Relaxed structures: I4/mmm Cs2HgO2(001) on P4/nmm BaHCl(001)

5 cells of Cs2HgO2(001) on 5 of BaHCl(001), with [210] along [120]; the film is strained by +0.3% and +0.3% in the plane and −0.1% along its normal. The learned potential PET-MAD placed the film on the substrate, for up to three pairs of terminations. DFT then relaxed up to 6 Å on each side of the interface, with the rest of the substrate held and the rest of the film rigid, and the same atoms of each slab alone.

The interface (30 Ba, 30 Cl, 30 Cs, 30 H, 15 Hg and 30 O atoms), relaxed in r2SCAN+rVV10:
165
Lattice="4.369 8.7381 0 -8.7381 4.369 0 0 0 56" pbc="T T F"
Cl -6.553 4.371 6.878
Cl -2.184 4.371 6.878
Cl 2.185 4.371 6.878
Cl -2.184 8.74 6.878
Cl 2.185 8.74 6.878
Ba -4.367 2.184 7.916
Ba 0.002 2.184 7.916
Ba -4.367 6.553 7.916
Ba 0.003 6.553 7.916
Ba -4.367 10.922 7.916
H -2.189 2.182 9.41
H -4.37 4.366 9.41
H -0.001 4.366 9.41
H -6.558 6.551 9.41
H -2.189 6.552 9.41
H 2.18 6.552 9.41
H -4.37 8.735 9.41
H -0.001 8.735 9.41
H 4.368 8.735 9.41
H -2.189 10.921 9.41
Ba -6.557 4.371 10.897
Ba -2.188 4.371 10.897
Ba 2.181 4.371 10.897
Ba -2.188 8.74 10.897
Ba 2.181 8.74 10.897
Cl -4.369 2.184 11.89
Cl 0 2.185 11.89
Cl -4.369 6.554 11.89
Cl 0 6.554 11.89
Cl -4.369 10.923 11.89
Cl -6.554 4.369 14.092
Cl -2.184 4.369 14.092
Cl 2.184 4.369 14.092
Cl -2.185 8.738 14.092
Cl 2.184 8.738 14.092
Ba -4.369 2.184 15.088
Ba 0 2.185 15.088
Ba -4.369 6.554 15.088
Ba 0 6.554 15.088
Ba -4.369 10.923 15.088
H 0 0 16.585
H -2.184 2.184 16.585
H -4.369 4.369 16.585
H 0 4.369 16.585
H -6.554 6.554 16.585
H -2.184 6.554 16.585
H 2.184 6.554 16.585
H -4.369 8.738 16.585
H 0 8.738 16.585
H -2.185 10.923 16.585
Ba -6.554 4.369 18.082
Ba -2.184 4.369 18.082
Ba 2.184 4.369 18.082
Ba -2.185 8.738 18.082
Ba 2.184 8.738 18.082
Cl -4.369 2.184 19.077
Cl 0 2.185 19.077
Cl -4.369 6.554 19.077
Cl 0 6.554 19.077
Cl -4.369 10.923 19.077
Cl -6.554 4.369 21.28
Cl -2.184 4.369 21.28
Cl 2.184 4.369 21.28
Cl -2.185 8.738 21.28
Cl 2.184 8.738 21.28
Ba -4.363 2.19 22.292
Ba -0.004 2.19 22.291
Ba -4.364 6.548 22.293
Ba -0.005 6.55 22.292
Ba -4.367 10.924 22.292
H 0 0.008 23.777
H -2.183 2.189 23.788
H -4.365 4.368 23.789
H -0.002 4.369 23.787
H -6.554 6.553 23.779
H -2.183 6.551 23.788
H 2.18 6.553 23.774
H -4.365 8.732 23.775
H 0.001 8.739 23.78
H -2.176 10.925 23.777
Ba -6.556 4.375 25.281
Ba -2.181 4.37 25.336
Ba -6.547 8.733 25.274
Ba -2.178 8.743 25.278
Ba 2.181 8.736 25.278
Cl -4.369 10.922 26.197
Cl -4.36 2.189 26.294
Cl -0.004 2.192 26.291
Cl -4.366 6.551 26.277
Cl 0.001 6.55 26.277
Cs -2.427 1.385 29.509
Cs 1.055 3.977 29.503
Cs -5.03 4.87 29.54
Cs -1.532 7.47 29.538
Cs -4.168 10.976 29.701
O -1.979 4.42 29.923
O -8.082 5.328 29.994
O 1.492 7.067 29.99
O -4.63 7.906 29.994
O -1.085 10.522 30.003
Hg -1.982 4.42 31.896
Hg -8.088 5.315 31.959
Hg 1.499 7.058 31.955
Hg -4.621 7.908 31.959
Hg -1.094 10.527 31.967
O -1.984 4.421 33.86
O -8.098 5.299 33.924
O 1.509 7.046 33.92
O -4.608 7.915 33.925
O -1.107 10.536 33.932
Cs -2.42 1.365 34.325
Cs 1.075 3.986 34.325
Cs -5.042 4.86 34.325
Cs -1.546 7.481 34.325
Cs -4.168 10.976 34.325
Cs -1.983 4.423 36.819
Cs -8.1 5.297 36.819
Cs 1.512 7.045 36.819
Cs -4.605 7.918 36.819
Cs -1.109 10.54 36.819
O -2.421 1.364 37.231
O 1.075 3.986 37.231
O -5.042 4.859 37.231
O -1.547 7.481 37.231
O -4.168 10.976 37.231
Hg -2.421 1.364 39.215
Hg 1.074 3.986 39.215
Hg -5.043 4.859 39.215
Hg -1.547 7.481 39.215
Hg -4.169 10.976 39.215
O -2.421 1.364 41.198
O 1.074 3.985 41.198
O -5.043 4.859 41.198
O -1.548 7.48 41.198
O -4.169 10.976 41.198
Cs -1.983 4.423 41.61
Cs -8.1 5.297 41.61
Cs 1.512 7.044 41.61
Cs -4.605 7.918 41.61
Cs -1.109 10.54 41.61
Cs -2.42 1.365 44.104
Cs 1.075 3.986 44.104
Cs -5.042 4.86 44.104
Cs -1.546 7.481 44.104
Cs -4.168 10.977 44.104
O -1.984 4.423 44.516
O -8.1 5.296 44.516
O 1.512 7.044 44.516
O -4.605 7.918 44.516
O -1.11 10.539 44.516
Hg -1.983 4.425 46.484
Hg -8.1 5.298 46.484
Hg 1.512 7.046 46.484
Hg -4.604 7.92 46.484
Hg -1.109 10.541 46.484
O -1.98 4.427 48.448
O -8.097 5.301 48.448
O 1.515 7.048 48.448
O -4.601 7.922 48.448
O -1.106 10.544 48.448
Cs -2.418 1.366 48.999
Cs 1.078 3.988 48.999
Cs -5.039 4.862 48.999
Cs -1.544 7.483 48.999
Cs -4.165 10.978 48.999

The strained slab of I4/mmm Cs2HgO2(001) alone (30 Cs, 15 Hg and 30 O atoms), relaxed in r2SCAN+rVV10:
75
Lattice="4.369 8.7381 0 -8.7381 4.369 0 0 0 33.6" pbc="T T F"
Cs -2.412 1.365 7.094
Cs 1.081 3.988 7.097
Cs -5.034 4.86 7.094
Cs -1.541 7.485 7.094
Cs -4.163 10.979 7.096
O -1.975 4.431 7.569
O -8.093 5.304 7.569
O 1.522 7.053 7.57
O -4.596 7.925 7.57
O -1.1 10.547 7.569
Hg -1.979 4.425 9.535
Hg -8.096 5.298 9.535
Hg 1.516 7.047 9.536
Hg -4.6 7.92 9.535
Hg -1.104 10.541 9.535
O -1.983 4.42 11.501
O -8.099 5.293 11.502
O 1.512 7.041 11.502
O -4.605 7.915 11.502
O -1.109 10.536 11.502
Cs -2.416 1.363 11.922
Cs 1.079 3.984 11.922
Cs -5.037 4.858 11.922
Cs -1.542 7.479 11.922
Cs -4.163 10.975 11.922
Cs -1.979 4.421 14.417
Cs -8.096 5.295 14.417
Cs 1.516 7.043 14.417
Cs -4.601 7.917 14.417
Cs -1.105 10.538 14.417
O -2.416 1.362 14.829
O 1.079 3.984 14.829
O -5.038 4.858 14.829
O -1.543 7.479 14.829
O -4.164 10.974 14.829
Hg -2.417 1.363 16.812
Hg 1.078 3.984 16.812
Hg -5.038 4.858 16.812
Hg -1.543 7.479 16.812
Hg -4.165 10.974 16.812
O -2.417 1.362 18.796
O 1.078 3.983 18.796
O -5.039 4.857 18.796
O -1.543 7.479 18.796
O -4.165 10.974 18.796
Cs -1.979 4.421 19.207
Cs -8.096 5.295 19.207
Cs 1.516 7.042 19.207
Cs -4.6 7.916 19.207
Cs -1.105 10.538 19.207
Cs -2.416 1.363 21.702
Cs 1.079 3.984 21.702
Cs -5.037 4.858 21.702
Cs -1.542 7.48 21.702
Cs -4.164 10.975 21.702
O -1.979 4.421 22.114
O -8.096 5.295 22.114
O 1.516 7.042 22.114
O -4.601 7.916 22.114
O -1.106 10.537 22.114
Hg -1.979 4.423 24.081
Hg -8.095 5.297 24.081
Hg 1.517 7.044 24.081
Hg -4.6 7.918 24.081
Hg -1.105 10.54 24.081
O -1.976 4.425 26.046
O -8.092 5.299 26.046
O 1.52 7.047 26.046
O -4.597 7.92 26.046
O -1.102 10.542 26.046
Cs -2.413 1.365 26.597
Cs 1.082 3.986 26.597
Cs -5.035 4.86 26.597
Cs -1.539 7.481 26.597
Cs -4.161 10.976 26.597
